Relaxed structures from a DFT study of one Fe atom on free-standing monolayer InSe with one Se vacancy in the upper face

They can include metastable forms and reference structures, such as a clean host or a free molecule. Learned potentials proposed many of the starting structures, and made any amorphous part.

A slab (FeIn32Se31), relaxed in r2SCAN+rVV10:
64
Lattice="16.0297 0 0 -8.0149 13.8821 0 0 0 19" pbc="T T F"
Se 7.983 13.83 6.622
Se -5.978 10.365 6.703
Se 5.957 10.361 6.691
Se 3.968 13.874 6.732
Se 7.984 0 6.813
Se -1.986 3.444 6.796
Se 1.964 3.403 6.846
Se 5.978 3.456 6.821
Se 9.997 3.459 6.803
Se -0.004 6.934 6.78
Se 3.98 6.897 6.831
Se 7.997 6.914 6.778
Se 12.029 6.911 6.798
Se -2.004 10.397 6.766
Se 1.981 10.398 6.765
Se -4.038 13.863 6.773
In 7.998 11.519 7.926
In 14.042 1.069 7.997
In 12.033 4.587 8.036
In 6.001 8.098 8.045
In 10.005 8.089 8.031
In -4.021 11.546 8.035
In 4.002 11.559 8.003
In 1.916 1.033 8.083
In 5.956 1.13 8.081
In 10.014 1.134 8.065
In -0.009 4.632 8.069
In 3.956 4.578 8.089
In 7.99 4.617 8.079
In -2.002 8.097 8.057
In 1.984 8.102 8.069
In -0.013 11.553 8.057
In 8.11 11.785 10.741
In 1.507 0.689 10.847
In 14.253 1.059 10.801
In 11.993 4.614 10.82
In -2.01 8.137 10.843
In 9.995 8.112 10.816
In 6.045 8.17 10.832
In -4.014 11.573 10.826
In 0.004 11.582 10.844
In 4.05 11.609 10.79
In 5.899 1.147 10.865
In 10.046 1.158 10.851
In 3.987 4.613 10.876
In 7.985 4.622 10.866
In 0.021 4.777 10.855
In 2.015 8.155 10.855
Se 6.118 10.543 12.03
Se 3.827 0.004 12.072
Se 7.988 0.024 12.094
Se 12.143 0.041 12.065
Se 10.01 3.471 12.132
Se 12.013 6.938 12.085
Se 4.03 6.979 12.096
Se 8.008 6.952 12.115
Se -2.01 10.442 12.126
Se 9.986 10.432 12.068
Se 2.053 10.477 12.108
Fe 0.026 2.415 12.163
Se 5.985 3.458 12.155
Se 0.001 7.043 12.165
Se -2.04 3.565 12.305
Se 2.011 3.593 12.378

A slab (FeIn32Se31), relaxed in r2SCAN+rVV10:
64
Lattice="16.0297 0 0 -8.0149 13.8821 0 0 0 19" pbc="T T F"
Se -0.002 0.001 6.714
Se 3.992 0.001 6.831
Se 8.005 0.011 6.842
Se 11.999 -0.001 6.767
Se -2.003 3.514 6.755
Se 1.995 3.459 6.832
Se 5.998 3.465 6.831
Se 10.008 3.47 6.822
Se -4.002 6.946 6.809
Se 4.01 6.93 6.842
Se 8.008 6.935 6.821
Se 0.009 6.952 6.808
Se -5.975 10.394 6.754
Se -1.991 10.417 6.807
Se 2.011 10.418 6.813
Se 5.996 10.395 6.766
In 14.028 1.174 7.982
In 8.029 11.564 7.98
In 1.958 1.132 8.102
In 5.989 1.155 8.113
In 10.029 1.155 8.096
In -0.009 4.637 8.081
In 3.993 4.612 8.113
In 8.003 4.623 8.1
In 12.027 4.628 8.072
In -1.996 8.104 8.082
In 2.005 8.107 8.093
In 6.014 8.111 8.094
In 10.019 8.105 8.071
In -4.005 11.558 8.08
In 0.007 11.568 8.093
In 4.024 11.58 8.068
In 14.144 1.184 10.767
In 8.096 11.658 10.766
In 1.777 1.027 10.903
In 5.968 1.152 10.899
In 10.05 1.163 10.887
In -0.008 4.644 10.87
In 3.979 4.595 10.899
In 7.995 4.618 10.886
In 12.019 4.631 10.858
In -1.991 8.107 10.87
In 2.016 8.117 10.877
In 6.03 8.124 10.885
In 10.019 8.096 10.857
In -3.997 11.555 10.869
In 0.021 11.572 10.878
In 4.057 11.599 10.856
Se 8.019 0.009 12.144
Se 12.122 0.033 12.121
Se 1.952 3.408 12.134
Se -2.009 3.477 12.131
Se -4.002 6.946 12.133
Se 4.016 6.943 12.143
Se 8.021 6.942 12.15
Se -6.009 10.406 12.129
Se 2.05 10.44 12.14
Se 6.088 10.484 12.12
Se -4.088 13.871 12.134
Se 5.995 3.463 12.179
Se 10.02 3.479 12.15
Se 0.013 6.956 12.152
Se -1.986 10.418 12.152
Fe 7.811 13.765 12.286

A slab (FeIn32Se31), relaxed in r2SCAN+rVV10:
64
Lattice="16.0297 0 0 -8.0149 13.8821 0 0 0 19" pbc="T T F"
Se 0.052 0.008 6.623
Se 2.017 3.531 6.706
Se -5.993 10.391 6.73
Se -3.948 13.871 6.693
Se 8.057 0.009 6.833
Se 12.092 0.011 6.847
Se -1.982 3.462 6.775
Se 6.033 3.479 6.779
Se 10.039 3.459 6.822
Se 8.026 6.939 6.803
Se 12.027 6.923 6.814
Se 0.003 6.958 6.767
Se 4.019 6.971 6.797
Se -1.991 10.41 6.766
Se 2.001 10.423 6.781
Se 6.013 10.451 6.794
In 2.042 1.176 7.93
In 6.005 1.158 8.046
In 0.015 4.638 8.037
In 4.011 4.63 8.032
In 6.029 8.137 8.033
In -4.007 11.579 8.003
In 8.071 11.635 7.992
In 10.078 1.148 8.09
In 14.167 1.151 8.086
In 8.027 4.621 8.078
In 12.064 4.602 8.082
In -1.994 8.105 8.057
In 1.994 8.11 8.057
In 10.031 8.115 8.064
In -0.004 11.56 8.07
In 3.997 11.57 8.07
In 1.758 1.146 10.744
In 14.669 0.975 10.85
In 5.92 1.162 10.833
In -0.011 4.631 10.828
In 3.997 4.611 10.817
In -2.028 8.106 10.843
In 1.964 8.085 10.844
In 6.028 8.089 10.817
In -4.075 11.596 10.79
In 7.976 11.818 10.796
In 10.03 1.157 10.877
In 12.078 4.547 10.867
In 8.025 4.614 10.866
In 9.995 8.132 10.851
In 3.857 11.526 10.857
In -0.065 11.562 10.856
Se 3.829 0.038 12.033
Se 7.96 0.012 12.096
Se 14.104 3.327 12.075
Se 1.992 3.447 12.073
Se 5.995 3.47 12.116
Se -0.033 6.934 12.125
Se 4.005 6.947 12.085
Se 8.009 6.945 12.13
Se 12.005 6.918 12.095
Se -2.095 10.433 12.108
Se 9.912 10.507 12.067
Se 10.033 3.465 12.155
Se 1.906 10.373 12.167
Fe 5.904 12.71 12.164
Se 5.938 10.343 12.302
Se 3.892 13.842 12.377

A slab (FeIn32Se31, net moment 2 μB), relaxed in r2SCAN+rVV10:
64
Lattice="16.0297 0 0 -8.0149 13.8821 0 0 0 19" pbc="T T F"
Se -2.017 3.935 6.534
Fe -0.403 2.265 6.718
Se -7.861 13.85 6.763
Se 1.923 3.427 6.895
Se -3.939 13.842 6.922
Se 5.975 3.471 6.981
Se 9.988 3.453 6.981
Se 4.004 6.939 7.017
Se 0.042 7.016 6.967
Se 7.999 6.968 6.986
Se 11.972 6.981 7.03
Se -2.005 10.412 6.976
Se 2.026 10.437 7.001
Se 0.022 13.87 6.995
Se 4.019 13.871 6.972
Se 6.004 10.444 7.055
Se 9.969 10.47 7.053
In 6.02 1.141 8.243
In 12.02 4.61 8.204
In -0.055 4.725 8.246
In 7.99 4.65 8.245
In 2.105 1.081 8.281
In 10.04 1.136 8.268
In 3.976 4.62 8.269
In -2 8.111 8.251
In 2.017 8.141 8.287
In 6.011 8.113 8.299
In 9.972 8.145 8.301
In -3.994 11.568 8.284
In -0.002 11.553 8.272
In 3.993 11.598 8.328
In 13.967 1.145 8.377
In 7.971 11.627 8.391
In 5.987 1.135 11.026
In -0.043 4.507 11.024
In 12.07 4.52 11.009
In 7.989 4.666 11.033
In -1.986 8.049 11.033
In 1.865 0.781 11.086
In 10.014 1.129 11.055
In 3.938 4.542 11.065
In 1.991 8.057 11.064
In 6.042 8.189 11.09
In 9.971 8.165 11.082
In -3.978 11.531 11.079
In 0.001 11.523 11.064
In 3.981 11.574 11.122
In 14.115 0.779 11.206
In 8.08 12.2 11.158
Se 1.924 3.237 12.218
Se 12.01 6.88 12.236
Se 14.038 3.273 12.273
Se 5.997 3.456 12.294
Se 10.003 3.475 12.269
Se -0.005 6.828 12.298
Se 4.017 6.905 12.292
Se -1.986 10.34 12.343
Se -6.071 10.514 12.296
Se 6.131 10.58 12.268
Se -0.026 13.859 12.302
Se 8 6.955 12.36
Se 1.988 10.352 12.362
Se -3.968 13.84 12.362
Se 3.887 13.842 12.466

A slab (FeIn32Se31), relaxed in r2SCAN+rVV10:
64
Lattice="16.0297 0 0 -8.0149 13.8821 0 0 0 19" pbc="T T F"
Se 11.977 0.241 6.694
Se 6.196 10.259 6.705
Fe 5.742 12.576 6.689
Se 7.904 13.819 6.73
Se 5.978 3.453 6.94
Se -1.976 3.554 6.868
Se -4.001 6.946 6.927
Se 0.021 6.969 6.927
Se -5.925 10.396 6.869
Se -1.969 10.418 6.926
Se 2.039 10.433 6.908
Se 7.969 0.001 6.963
Se 1.957 3.412 6.976
Se 9.994 3.46 6.957
Se 3.985 6.903 6.964
Se 7.991 6.93 6.957
Se -4.083 13.873 6.975
In 9.963 1.149 8.242
In 5.942 1.15 8.237
In 14.018 1.273 8.22
In 3.965 4.573 8.238
In 7.978 4.609 8.22
In 12.034 4.626 8.184
In -0.007 4.663 8.23
In -1.993 8.106 8.205
In 2.002 8.121 8.218
In 5.975 8.055 8.245
In 10.022 8.111 8.185
In -3.98 11.547 8.23
In 8.115 11.507 8.222
In 0.018 11.558 8.218
In 1.898 1.097 8.301
In 3.98 11.553 8.252
In 5.9 1.14 11.026
In 10.102 1.153 11.031
In 14.388 1.225 11.041
In 3.936 4.54 11.027
In 7.966 4.601 11.003
In 12.033 4.628 10.969
In -0.002 4.654 11.021
In -1.977 8.114 10.995
In 2.029 8.141 11.005
In 10.023 8.108 10.969
In 6.049 8.173 11.034
In -3.985 11.555 11.022
In 0.05 11.571 11.004
In 4.088 11.617 11.04
In 8.256 11.85 11.043
In 1.412 0.815 11.079
Se 3.816 0.005 12.208
Se 8.017 0.021 12.232
Se 12.224 0.078 12.209
Se 1.91 3.301 12.208
Se 10.016 3.482 12.249
Se -3.997 6.948 12.237
Se 4.025 6.933 12.233
Se 6.179 10.55 12.209
Se -2.015 3.542 12.31
Se 5.974 3.45 12.307
Se 8.024 6.935 12.251
Se 0.037 6.981 12.282
Se -5.955 10.368 12.311
Se -1.951 10.424 12.282
Se 2.076 10.454 12.296

A slab (FeIn32Se31), relaxed in r2SCAN+rVV10:
64
Lattice="16.0297 0 0 -8.0149 13.8821 0 0 0 19" pbc="T T F"
Se 0.028 0.039 6.622
Se -2.019 3.496 6.73
Se 2.017 3.527 6.692
Se -3.954 13.862 6.705
Se 6.024 3.484 6.78
Se 10.016 3.481 6.803
Se -0.002 6.953 6.766
Se 4.03 6.972 6.833
Se 8.009 6.963 6.822
Se 12.003 6.953 6.814
Se -6.013 10.433 6.777
Se -1.994 10.404 6.767
Se 2.006 10.403 6.781
Se 6.05 10.465 6.847
Se 0.025 13.877 6.798
Se 4.037 13.863 6.796
In 2.034 1.181 7.927
In 6.009 1.157 8.033
In 10.056 1.152 8.034
In 14.108 1.173 7.993
In 0.003 4.622 8.004
In 3.999 4.62 8.046
In -3.997 11.576 8.036
In 8.01 4.639 8.079
In 12.037 4.628 8.065
In -2 8.102 8.057
In 1.988 8.098 8.07
In 10.012 8.145 8.083
In 6.027 8.152 8.09
In -0.001 11.553 8.058
In 3.997 11.557 8.069
In 8.074 11.693 8.087
In 1.864 0.945 10.741
In 14.214 0.998 10.798
In 5.986 1.154 10.818
In 10.011 1.175 10.818
In 3.959 4.544 10.832
In -0.016 4.554 10.791
In -2.015 8.072 10.844
In -0.038 11.539 10.845
In -4.016 11.557 10.827
In 8.002 4.642 10.867
In 12.033 4.588 10.852
In 1.959 8.044 10.856
In 6.011 8.107 10.877
In 9.97 8.185 10.867
In 3.888 11.458 10.857
In 8.171 12.217 10.85
Se 1.941 3.293 12.03
Se 3.974 0.001 12.072
Se 14.048 3.331 12.068
Se 5.996 3.456 12.116
Se 10.012 3.462 12.132
Se -0.034 6.85 12.109
Se 3.984 6.886 12.096
Se 11.987 6.937 12.096
Se -2.034 10.386 12.126
Se 9.925 10.55 12.072
Se -0.003 13.875 12.087
Se 8.01 6.955 12.156
Se 1.915 10.344 12.167
Fe 5.936 12.639 12.163
Se 3.904 13.852 12.303
Se 5.912 10.33 12.378

A slab (FeIn32Se31), relaxed in r2SCAN+rVV10:
64
Lattice="16.0297 0 0 -8.0149 13.8821 0 0 0 19" pbc="T T F"
Se 0.079 0.162 6.696
Se 2.022 3.595 6.686
Se 4.099 0.011 6.757
Se 13.994 3.499 6.841
Se -1.984 10.421 6.838
Se -5.944 10.471 6.809
Se 8.075 0 6.875
Se 6.034 3.525 6.872
Se 10.025 3.495 6.866
Se -0.021 6.97 6.872
Se 3.988 6.983 6.858
Se 8 6.995 6.889
Se 11.962 6.988 6.93
Se 2.003 10.4 6.875
Se 4.016 13.861 6.862
Se 6.055 10.469 7.474
In 2.13 1.305 7.999
In 6.048 1.179 8.091
In 10.059 1.189 8.147
In 14.075 1.16 8.096
In 0.014 4.619 8.072
In 3.974 4.646 8.103
In -2.021 8.127 8.149
In -3.944 11.627 8.126
In -0.006 11.563 8.147
In 12.021 4.65 8.164
In 8.043 4.666 8.154
In 1.984 8.099 8.173
In 9.969 8.206 8.183
In 8.37 11.901 8.158
In 5.979 7.927 8.281
In 3.809 11.674 8.296
Fe 6.562 10.943 9.902
In 2.053 0.992 10.798
In 14.086 0.85 10.911
In 6.069 1.18 10.871
In 10.045 1.175 10.938
In -0.023 4.506 10.858
In 3.925 4.529 10.899
In 8.038 4.679 10.944
In -2.059 8.085 10.927
In -0.066 11.534 10.941
In -4.023 11.609 10.928
In 12.02 4.599 10.95
In 1.927 8.031 10.967
In 9.879 8.296 10.972
In 8.265 12.654 11.033
In 5.893 7.926 11.052
In 3.769 11.577 11.077
Se 1.94 3.286 12.135
Se 14.04 3.276 12.105
Se 11.918 6.984 12.149
Se 5.904 10.361 12.098
Se -6.168 10.691 12.148
Se 4.106 0.044 12.179
Se 6.011 3.49 12.152
Se 10.006 3.477 12.233
Se -0.089 6.82 12.164
Se -2.068 10.39 12.22
Se 0.022 13.872 12.175
Se 11.987 0.003 12.304
Se 3.863 6.797 12.281
Se 8.003 6.965 12.288
Se 1.842 10.314 12.314

A slab (FeIn32Se31), relaxed in r2SCAN+rVV10:
64
Lattice="16.0297 0 0 -8.0149 13.8821 0 0 0 19" pbc="T T F"
Se 5.612 10.177 6.541
Fe 6.248 12.413 6.714
Se -0.065 0.165 6.756
Se -2.019 3.561 6.916
Se 4.07 13.841 6.89
Se 8.008 0.006 7.012
Se 1.966 3.406 7.049
Se 10.024 3.446 6.982
Se 5.983 3.45 6.983
Se -0.013 6.944 6.972
Se 3.985 6.885 7.027
Se 8.033 6.928 6.977
Se -4.022 6.977 6.993
Se -6.028 10.439 6.972
Se -2.048 10.424 6.994
Se 1.906 10.418 6.963
Se -4.041 13.865 7.047
In 7.994 4.6 8.245
In 12.019 4.654 8.242
In 1.976 8.103 8.246
In 6.016 8.107 8.204
In 3.94 11.482 8.24
In 10.027 1.14 8.27
In 5.986 1.155 8.294
In 14.021 1.294 8.277
In -0.021 4.645 8.28
In 3.977 4.571 8.297
In -2.001 8.112 8.268
In 10.01 8.136 8.264
In -4.037 11.548 8.321
In -0.056 11.566 8.281
In 1.966 1.096 8.381
In 8.042 11.542 8.383
In 7.982 4.596 11.032
In 12.042 4.625 11.024
In 2.024 8.145 11.028
In 6.069 8.201 11.009
In 4.117 11.6 11.019
In 5.909 1.148 11.084
In 10.115 1.146 11.066
In 14.402 1.221 11.084
In 3.958 4.559 11.078
In 0.004 4.673 11.075
In -1.977 8.128 11.059
In 10.03 8.119 11.051
In -4.01 11.55 11.115
In 0.028 11.585 11.059
In 1.422 0.897 11.15
In 8.276 11.854 11.215
Se 12.245 0.052 12.223
Se 4.053 6.968 12.233
Se 3.799 0.025 12.263
Se 8.029 0.034 12.29
Se 1.93 3.365 12.29
Se 10.025 3.474 12.291
Se -3.989 6.94 12.298
Se 8.006 6.935 12.27
Se 0.041 6.996 12.337
Se 2.09 10.471 12.294
Se 6.159 10.531 12.273
Se -2 3.528 12.358
Se 5.993 3.46 12.356
Se -1.957 10.434 12.357
Se -5.931 10.341 12.459

A slab (FeIn32Se31), relaxed in r2SCAN+rVV10:
64
Lattice="16.0297 0 0 -8.0149 13.8821 0 0 0 19" pbc="T T F"
Se -5.914 10.332 6.686
Se -7.915 13.731 6.695
Se 4.047 0.013 6.842
Se 5.974 10.326 6.758
Se 2.001 10.389 6.839
Se 4.024 13.793 6.81
Se 8.085 0.027 6.931
Se 1.981 3.473 6.862
Se 6.029 3.451 6.867
Se 10.072 3.455 6.89
Se -3.962 6.937 6.858
Se -0.01 6.947 6.875
Se 3.977 6.888 6.876
Se 8.05 6.892 6.873
Se -1.969 10.414 6.873
Se 14.053 3.402 7.474
In 8.079 11.384 8
In 1.98 1.112 8.097
In 4.015 4.574 8.147
In 2.001 8.104 8.148
In 6.011 8.054 8.092
In 10.051 8.116 8.103
In 4.026 11.482 8.127
In -4.023 11.559 8.073
In 0.033 11.568 8.15
In 14.136 0.681 8.158
In 6.031 1.146 8.165
In 10.135 1.144 8.184
In 8.034 4.582 8.154
In -1.994 8.114 8.173
In 0.19 4.745 8.295
In 11.89 4.739 8.281
Fe 14.206 2.728 9.901
In 7.846 11.608 10.798
In 1.707 1.256 10.91
In 4.009 4.594 10.939
In 8.047 4.58 10.945
In 6.001 8.035 10.872
In 2.006 8.171 10.942
In 9.974 8.217 10.9
In -4.102 11.647 10.859
In 0.016 11.621 10.928
In 4.049 11.56 10.929
In 14.84 0.397 11.033
In 5.986 1.172 10.951
In 10.258 1.176 10.974
In -2.025 8.197 10.967
In 0.126 4.828 11.075
In 11.931 4.815 11.052
Se 3.831 0.084 12.105
Se -1.995 3.587 12.098
Se 9.89 10.558 12.136
Se 4.328 13.877 12.149
Se 8.102 0.067 12.151
Se 6.022 3.477 12.234
Se 3.987 6.925 12.176
Se 8.031 6.93 12.153
Se 5.999 10.303 12.18
Se -2.065 10.548 12.165
Se 2.016 10.476 12.221
Se 2.023 3.498 12.304
Se 10.045 3.468 12.289
Se -4.061 7.137 12.282
Se -0.005 7.128 12.314

A slab (FeIn32Se31), relaxed in r2SCAN+rVV10:
64
Lattice="16.0297 0 0 -8.0149 13.8821 0 0 0 19" pbc="T T F"
Se -8.002 13.875 6.547
Se 2.008 3.501 7.048
Se 4.016 0.011 7.073
Se 8.019 0.01 7.116
Se 12.03 0.004 7.09
Se 6.017 3.475 7.094
Se 10.016 3.471 7.096
Se 14.025 3.457 7.092
Se -0.009 6.945 7.083
Se 4.009 6.941 7.117
Se 8.013 6.934 7.095
Se 12.014 6.933 7.116
Se -2.018 10.418 7.088
Se 1.993 10.414 7.083
Se 5.989 10.395 7.054
Se 10.007 10.402 7.081
In 1.863 1.11 8.148
In 14.208 1.047 8.198
In 7.982 11.725 8.16
In -0.002 4.622 8.348
In -4.03 11.581 8.348
In 6 1.165 8.371
In 10.041 1.162 8.374
In 4.005 4.613 8.366
In 8.018 4.626 8.377
In 12.029 4.606 8.375
In -2.006 8.105 8.364
In 1.989 8.105 8.363
In 6.023 8.108 8.368
In 10.005 8.104 8.373
In -0.009 11.565 8.364
In 4.008 11.57 8.35
Fe -7.943 13.855 9.754
In -0.004 4.616 11.132
In -2.008 8.106 11.15
In 1.987 8.105 11.148
In -4.039 11.586 11.131
In -0.012 11.565 11.15
In 4.009 11.573 11.134
In 14.295 0.99 11.211
In 5.991 1.173 11.155
In 10.05 1.167 11.159
In 4.01 4.604 11.151
In 8.02 4.625 11.167
In 12.029 4.593 11.159
In 6.032 8.109 11.152
In 9.993 8.109 11.157
In 7.967 11.817 11.248
In 1.783 1.072 11.257
Se 3.934 0.027 12.395
Se 8.015 0.007 12.41
Se 12.108 0.015 12.383
Se 1.986 3.433 12.416
Se 14.055 3.378 12.377
Se 6.011 3.474 12.448
Se -0.01 6.929 12.423
Se 4.006 6.941 12.402
Se 8.011 6.94 12.449
Se 12.015 6.936 12.411
Se -2.036 10.428 12.42
Se 2.003 10.42 12.425
Se 6.034 10.448 12.414
Se 9.95 10.468 12.388
Se 10.021 3.468 12.453

A slab (FeIn32Se31), relaxed in r2SCAN+rVV10:
64
Lattice="16.0297 0 0 -8.0149 13.8821 0 0 0 19" pbc="T T F"
Se -2.012 3.505 6.747
Se 2.006 3.506 6.741
Se 6.006 3.442 6.843
Se 10.018 3.442 6.843
Se 4.012 6.94 6.825
Se 8.013 6.92 6.846
Se 12.013 6.938 6.822
Se -3.981 13.827 6.782
Se -0.002 13.847 6.832
Se 3.974 13.825 6.786
Se -0.003 6.943 6.851
Se -2.022 10.395 6.86
Se 2.015 10.396 6.858
Se 6.086 10.43 6.96
Se 9.934 10.429 6.968
Se 8.014 13.806 6.995
In 2.062 1.194 8.005
In 13.965 1.19 8.004
In 6.002 1.115 8.094
In 10.022 1.116 8.096
In -0.001 4.601 8.063
In 3.994 4.622 8.084
In 8.012 4.608 8.11
In 12.028 4.623 8.087
In -2.023 8.079 8.12
In 2.015 8.081 8.121
In 6.012 8.079 8.128
In 10.015 8.075 8.13
In -4.035 11.548 8.132
In -0.003 11.539 8.122
In 4.029 11.545 8.133
In 8.01 11.516 8.522
In 2.207 1.219 10.798
In 13.82 1.211 10.796
In 6.023 1.109 10.882
In 10.002 1.11 10.884
In 0 4.571 10.855
In 4.002 4.605 10.877
In 8.015 4.586 10.892
In 12.026 4.603 10.88
In 6.023 8.043 10.91
In 10.01 8.035 10.912
In -2.016 8.064 10.904
In 2.014 8.067 10.905
In -4.037 11.54 10.919
In -0.002 11.521 10.907
In 4.028 11.537 10.921
In 8.02 13.311 11.09
Fe 8.012 10.837 11.165
Se 5.999 3.426 12.147
Se 0 6.88 12.142
Se 1.997 3.433 12.175
Se 10.029 3.425 12.151
Se 14.033 3.428 12.17
Se 4.006 6.893 12.186
Se 8.014 6.872 12.202
Se 12.026 6.889 12.192
Se -2.011 10.376 12.183
Se 2.003 10.376 12.188
Se -0.002 13.842 12.178
Se -3.981 13.856 12.215
Se 3.977 13.854 12.215
Se 5.983 10.338 12.259
Se 10.042 10.331 12.255

A slab (FeIn32Se31), relaxed in r2SCAN+rVV10:
64
Lattice="16.0297 0 0 -8.0149 13.8821 0 0 0 19" pbc="T T F"
Se 0.009 0.007 6.705
Se 11.972 0.003 6.745
Se -2.001 3.583 6.703
Se -5.914 10.36 6.703
Se 5.987 10.369 6.746
Se -3.988 6.954 6.831
Se 0.026 6.962 6.847
Se -1.974 10.426 6.847
Se 2.009 10.416 6.85
Se 7.983 0.024 6.944
Se 5.974 3.451 6.925
Se 9.99 3.466 6.9
Se 4.011 6.904 6.943
Se 7.996 6.92 6.9
Se 3.926 0.024 6.985
Se 1.983 3.39 6.986
In 14.021 1.221 7.874
In 8.067 11.535 7.874
In 4.04 11.589 8.05
In 10.047 1.14 8.147
In -0.025 4.646 8.124
In 12.042 4.636 8.085
In -1.984 8.111 8.116
In 6.009 8.132 8.147
In 10.034 8.112 8.086
In -4.004 11.54 8.125
In 5.955 1.15 8.227
In 3.972 4.585 8.227
In 7.978 4.608 8.184
In 2.003 8.114 8.153
In 0.013 11.562 8.153
In 1.867 1.079 8.353
In 14.158 1.38 10.643
In 8.271 11.573 10.642
In 4.069 11.606 10.833
In -0.006 4.665 10.917
In 12.018 4.659 10.871
In -1.969 8.12 10.908
In 2.03 8.131 10.936
In 10.041 8.081 10.872
In -3.979 11.546 10.917
In 0.04 11.578 10.936
In 5.899 1.138 11.013
In 10.104 1.166 10.951
In 3.933 4.543 11.013
In 7.958 4.596 10.971
In 6.059 8.169 10.951
In 1.341 0.776 11.161
Fe 6.971 13.282 12.073
Se 8.049 0.019 12.194
Se 12.32 0 12.153
Se 1.872 3.316 12.165
Se -2.032 3.52 12.169
Se 10.04 3.486 12.194
Se -3.988 6.955 12.165
Se 0.028 6.972 12.208
Se 4.039 6.963 12.195
Se 8.037 6.953 12.195
Se -5.985 10.366 12.169
Se -1.964 10.423 12.209
Se 2.092 10.464 12.181
Se 6.158 10.67 12.152
Se -4.209 13.848 12.164
Se 5.973 3.451 12.297
